Relaxed structures: I4/mmm In(101) on I4/mcm Ta2Si(112)

9 cells of In(101) on 2 of Ta2Si(112), with [010] along [1-31]; the film is strained by +1.4% and +0.6% in the plane and −1.6% along its normal. The learned potential PET-MAD placed the film on the substrate, for up to three pairs of terminations. DFT then relaxed up to 6 Å on each side of the interface, with the rest of the substrate held and the rest of the film rigid, and the same atoms of each slab alone.

The interface (In45Si24Ta48), relaxed in r2SCAN+rVV10:
117
Lattice="5.0281 8.7009 0 -5.0281 8.7009 0 0 0 38.4" pbc="T T F"
Si -1.731 4.392 6.962
Si -1.726 8.662 6.959
Si 3.303 8.662 6.959
Si -1.731 13.093 6.962
Ta 0.773 3.519 7.228
Ta -4.251 9.54 7.23
Ta 0.777 9.54 7.23
Ta 0.773 12.22 7.228
Ta -0.479 6.526 7.854
Ta -0.479 15.227 7.854
Ta -1.872 10.877 8.396
Ta 3.156 10.877 8.396
Si -0.645 4.323 9.221
Ta 1.884 5.106 9.183
Ta -3.143 7.946 9.179
Ta 1.885 7.946 9.179
Si -0.644 8.732 9.22
Si 4.384 8.732 9.22
Si -0.645 13.024 9.221
Ta 1.884 13.807 9.183
Ta 0.73 2.176 9.938
Ta 0.73 10.877 9.938
Ta -0.692 6.528 10.655
Ta -0.692 15.229 10.655
Ta -1.89 3.562 11.363
Si 0.62 4.359 11.365
Si -4.406 8.694 11.364
Si 0.622 8.694 11.364
Ta -1.889 9.488 11.366
Ta 3.139 9.488 11.366
Ta -1.89 12.262 11.363
Si 0.62 13.06 11.365
Ta -3.14 6.526 12.062
Ta 1.888 6.526 12.062
Ta 0.585 2.175 12.817
Ta 0.585 10.876 12.817
Si 1.868 4.351 13.53
Ta -0.646 5.104 13.53
Ta -0.646 7.948 13.53
Ta 4.382 7.948 13.53
Si -3.16 8.701 13.53
Si 1.868 8.701 13.53
Si 1.868 13.051 13.53
Ta -0.646 13.804 13.53
Ta -1.867 10.876 14.263
Ta 3.162 10.877 14.264
Ta -3.181 6.525 15.003
Ta 1.842 6.527 15.01
Ta 0.589 3.61 15.724
Si -1.906 4.383 15.736
Si -1.909 8.668 15.737
Si 3.116 8.678 15.739
Ta -4.434 9.444 15.706
Ta 0.584 9.444 15.718
Ta 0.593 12.309 15.705
Si -1.912 13.078 15.737
Ta -0.57 6.526 16.439
Ta -0.577 15.229 16.413
Ta -1.942 10.871 17.124
Ta 3.092 10.887 17.132
Ta 1.818 5.087 17.932
Ta -3.222 7.97 17.928
Ta 1.812 7.987 17.939
Ta 1.806 13.791 17.916
Si -0.722 4.325 18
Si -0.722 8.736 17.991
Si 4.335 8.717 17.951
Si -0.694 13.034 17.951
Ta 0.663 2.178 18.406
Ta 0.667 10.874 18.385
Ta -0.58 6.535 19.225
Ta -0.579 15.225 19.202
In 3.075 10.361 20.074
In -1.954 11.339 20.058
In -3.033 6.527 20.526
In 1.986 6.543 20.541
In 0.312 4.01 20.658
In -4.257 9.133 20.718
In 0.289 9.069 20.692
In 0.757 12.604 20.728
In -0.625 15.201 22.192
In -0.698 6.525 22.267
In -1.436 12.416 23.046
In 3.839 9.454 23.156
In 2.346 12.06 23.219
In -2.916 9.595 23.374
In 0.514 3.738 23.556
In 0.19 9.776 23.557
In 1.82 6.973 23.705
In -3.261 6.356 23.793
In -0.096 2.362 26.091
In -1.772 5.263 26.091
In 1.58 5.263 26.091
In -3.448 8.163 26.091
In -0.096 8.163 26.091
In 3.256 8.163 26.091
In -1.772 11.063 26.091
In 1.58 11.063 26.091
In -0.096 13.964 26.091
In -0.108 4.304 28.673
In -1.784 7.204 28.673
In 1.568 7.204 28.673
In -3.46 10.104 28.673
In -0.108 10.104 28.673
In 3.244 10.104 28.673
In -1.784 13.005 28.673
In 1.568 13.005 28.673
In -0.108 15.905 28.673
In -0.128 0.448 31.355
In -1.804 3.348 31.355
In 1.548 3.348 31.355
In -3.48 6.248 31.355
In -0.128 6.248 31.355
In 3.224 6.248 31.355
In -1.804 9.148 31.355
In 1.548 9.148 31.355
In -0.128 12.049 31.355

The strained slab of I4/mmm In(101) alone (In45), relaxed in r2SCAN+rVV10:
45
Lattice="5.0281 8.7009 0 -5.0281 8.7009 0 0 0 24" pbc="T T F"
In -0.141 4.396 6.75
In -1.817 7.296 6.75
In 1.536 7.296 6.75
In -3.493 10.197 6.75
In -0.141 10.197 6.75
In 3.212 10.197 6.75
In -1.817 13.097 6.75
In 1.535 13.097 6.75
In -0.141 15.997 6.75
In -0.147 0.83 9.417
In -1.823 3.731 9.417
In 1.529 3.731 9.417
In -3.499 6.631 9.417
In -0.147 6.631 9.417
In 3.205 6.631 9.417
In -1.823 9.531 9.417
In 1.529 9.531 9.417
In -0.147 12.431 9.417
In -0.16 2.629 11.985
In -1.836 5.529 11.985
In 1.516 5.529 11.985
In -3.512 8.43 11.985
In -0.16 8.43 11.985
In 3.192 8.43 11.985
In -1.836 11.33 11.985
In 1.516 11.33 11.985
In -0.16 14.23 11.985
In -0.172 4.571 14.567
In -1.848 7.471 14.567
In 1.504 7.471 14.567
In -3.525 10.371 14.567
In -0.172 10.371 14.567
In 3.18 10.371 14.567
In -1.849 13.271 14.567
In 1.504 13.271 14.567
In -0.172 16.172 14.567
In -0.192 0.714 17.249
In -1.868 3.614 17.249
In 1.484 3.614 17.249
In -3.544 6.515 17.249
In -0.192 6.515 17.249
In 3.16 6.515 17.249
In -1.868 9.415 17.249
In 1.484 9.415 17.249
In -0.192 12.315 17.249

The interface (In45Si24Ta48), relaxed in r2SCAN+rVV10:
117
Lattice="5.0281 8.7009 0 -5.0281 8.7009 0 0 0 38.4" pbc="T T F"
Ta -3.119 6.529 7.118
Ta 1.909 6.529 7.118
Si -1.759 4.323 7.253
Si -1.757 8.729 7.254
Si 3.271 8.729 7.254
Si -1.759 13.024 7.253
Ta 0.794 3.595 7.629
Ta -4.233 9.467 7.63
Ta 0.795 9.467 7.63
Ta 0.794 12.296 7.629
Ta -0.569 6.526 8.225
Ta -0.569 15.227 8.225
Ta -1.897 10.878 8.799
Ta 3.132 10.878 8.799
Si -0.648 4.337 9.647
Ta 1.904 5.105 9.627
Ta -3.125 7.948 9.62
Ta 1.904 7.948 9.62
Si -0.649 8.718 9.645
Si 4.379 8.718 9.645
Si -0.648 13.038 9.647
Ta 1.904 13.806 9.627
Ta 0.715 2.176 10.326
Ta 0.715 10.877 10.326
Ta -0.686 6.527 11.121
Ta -0.686 15.228 11.121
Ta -1.89 3.55 11.802
Si 0.619 4.347 11.792
Si -4.408 8.707 11.79
Si 0.62 8.707 11.79
Ta -1.889 9.499 11.804
Ta 3.139 9.499 11.804
Ta -1.89 12.251 11.802
Si 0.619 13.048 11.792
Ta -3.14 6.526 12.494
Ta 1.888 6.526 12.494
Ta 0.585 2.175 13.249
Ta 0.585 10.876 13.249
Si 1.881 4.355 13.972
Ta -0.635 5.096 13.974
Ta -0.636 7.95 13.969
Ta 4.399 7.946 13.97
Si -3.148 8.695 13.976
Si 1.882 8.693 13.971
Si 1.88 13.056 13.977
Ta -0.632 13.802 13.979
Ta -1.873 10.879 14.685
Ta 3.158 10.877 14.678
Ta 1.835 6.523 15.448
Ta -3.196 6.524 15.463
Ta 0.611 3.603 16.143
Si 3.157 8.671 16.146
Ta 0.618 9.446 16.143
Si -1.895 4.359 16.166
Si -1.886 8.686 16.159
Ta -4.415 9.447 16.15
Ta 0.603 12.306 16.151
Si -1.883 13.076 16.169
Ta -0.608 6.524 16.903
Ta -0.577 15.224 16.965
Ta 3.096 10.847 17.548
Ta -1.94 10.882 17.561
Ta 1.831 5.065 18.326
Ta -3.182 7.944 18.318
Ta 1.833 7.935 18.265
Ta 1.837 13.768 18.344
Si -0.677 4.33 18.361
Si -0.662 8.72 18.359
Si 4.335 8.713 18.414
Si -0.699 13.031 18.427
Ta 0.663 2.173 18.888
Ta 0.659 10.897 18.878
In -0.234 6.535 20.103
In 3.39 6.525 20.377
In -1.846 10.229 20.488
In 3.186 11.555 20.462
In -3.015 6.509 20.921
In -4.755 8.963 21.063
In 1.38 9.094 21.057
In 0.341 12.722 21.145
In 1.325 3.999 21.158
In -0.911 8.33 22.944
In -0.656 2.574 23.341
In -0.969 14.1 23.439
In 0.702 5.75 23.495
In 2.872 8.255 23.462
In -2.329 11.136 23.512
In -2.432 5.267 23.556
In 1.059 11.107 23.629
In -3.924 8.139 23.699
In -0.567 4.394 26.114
In -2.243 7.294 26.114
In 1.109 7.294 26.114
In -3.919 10.195 26.114
In -0.567 10.195 26.114
In 2.785 10.195 26.114
In -2.243 13.095 26.114
In 1.109 13.095 26.114
In -0.567 15.995 26.114
In 1.096 3.435 28.697
In -0.58 6.335 28.697
In 2.773 6.335 28.697
In -2.256 9.236 28.697
In 1.096 9.236 28.697
In 4.449 9.236 28.697
In -0.58 12.136 28.697
In 2.773 12.136 28.697
In 1.096 15.036 28.697
In -0.599 2.479 31.378
In -2.275 5.379 31.378
In 1.077 5.379 31.378
In -3.951 8.28 31.378
In -0.599 8.28 31.378
In 2.753 8.28 31.378
In -2.275 11.18 31.378
In 1.077 11.18 31.378
In -0.599 14.08 31.378

The interface (In45Si24Ta48), relaxed in r2SCAN+rVV10:
117
Lattice="5.0281 8.7009 0 -5.0281 8.7009 0 0 0 38.4" pbc="T T F"
Ta -1.964 10.882 6.806
Ta 3.065 10.882 6.806
Ta -3.292 6.527 7.648
Ta 1.736 6.528 7.648
Si -1.799 4.441 7.835
Si -1.8 8.615 7.824
Si 3.228 8.615 7.824
Si -1.799 13.142 7.835
Ta 0.725 3.577 8.025
Ta -4.307 9.48 8.036
Ta 0.721 9.48 8.036
Ta 0.725 12.278 8.025
Ta -0.607 6.53 8.826
Ta -0.607 15.231 8.826
Ta -1.942 10.879 9.449
Ta 3.086 10.879 9.449
Si -0.63 4.324 10.167
Ta 1.909 5.104 10.178
Ta -3.12 7.946 10.173
Ta 1.908 7.946 10.173
Si -0.634 8.73 10.17
Si 4.394 8.73 10.17
Si -0.631 13.025 10.167
Ta 1.909 13.805 10.178
Ta 0.688 2.175 10.854
Ta 0.688 10.876 10.854
Ta -0.7 6.526 11.68
Ta -0.701 15.227 11.68
Ta -1.91 3.597 12.342
Si 0.604 4.351 12.342
Si -4.424 8.701 12.342
Si 0.604 8.701 12.342
Ta -1.91 9.454 12.342
Ta 3.118 9.454 12.342
Ta -1.91 12.298 12.342
Si 0.604 13.051 12.342
Ta -3.14 6.526 13.056
Ta 1.888 6.526 13.056
Ta 0.585 2.175 13.811
Ta 0.585 10.876 13.811
Si 1.866 4.357 14.53
Ta -0.641 5.108 14.534
Ta -0.641 7.941 14.534
Ta 4.379 7.944 14.54
Si -3.16 8.693 14.52
Si 1.866 8.691 14.53
Si 1.869 13.057 14.521
Ta -0.649 13.805 14.541
Ta -1.88 10.877 15.239
Ta 3.148 10.871 15.242
Ta -3.237 6.524 15.995
Ta 1.785 6.523 16.018
Ta 0.615 3.593 16.686
Si -1.887 4.367 16.692
Si -1.885 8.678 16.689
Si 3.12 8.684 16.721
Ta -4.414 9.459 16.67
Ta 0.616 9.453 16.686
Ta 0.614 12.287 16.67
Si -1.909 13.059 16.721
Ta -0.652 6.521 17.535
Ta -0.685 15.222 17.497
Ta -2.127 10.85 18.099
Ta 2.9 10.892 18.1
Ta -3.176 7.877 18.761
Ta 1.852 7.882 18.848
Ta 1.854 13.862 18.768
Si -0.667 4.239 18.913
Ta 1.855 5.155 18.852
Si -0.671 8.798 18.909
Si 4.41 8.835 18.873
Si -0.618 12.908 18.876
In -0.218 15.216 20.581
In -1.678 6.535 20.934
In 3.343 10.065 21.05
In -1.678 11.649 21.046
In -3.651 9.428 21.124
In 1.407 12.298 21.116
In 0.485 3.788 21.341
In 0.456 9.25 21.333
In 1.977 6.535 21.478
In -0.588 15.117 23.721
In -2.312 6.439 23.864
In 2.709 9.312 23.916
In -2.309 12.247 23.942
In -0.78 3.531 23.961
In -4.076 9.304 24.005
In -0.742 9.341 23.987
In 0.952 12.309 23.994
In 0.937 6.416 24.118
In 1.13 2.432 26.532
In -0.546 5.332 26.532
In 2.806 5.332 26.532
In -2.222 8.233 26.532
In 1.13 8.233 26.532
In 4.482 8.233 26.532
In -0.546 11.133 26.532
In 2.806 11.133 26.532
In 1.13 14.033 26.532
In -0.559 1.473 29.114
In -2.235 4.374 29.114
In 1.117 4.374 29.114
In -3.911 7.274 29.114
In -0.559 7.274 29.114
In 2.793 7.274 29.114
In -2.235 10.174 29.114
In 1.117 10.174 29.114
In -0.559 13.075 29.114
In -0.578 3.417 31.796
In -2.254 6.318 31.796
In 1.098 6.318 31.796
In -3.93 9.218 31.796
In -0.578 9.218 31.796
In 2.774 9.218 31.796
In -2.255 12.118 31.796
In 1.098 12.118 31.796
In -0.578 15.019 31.796
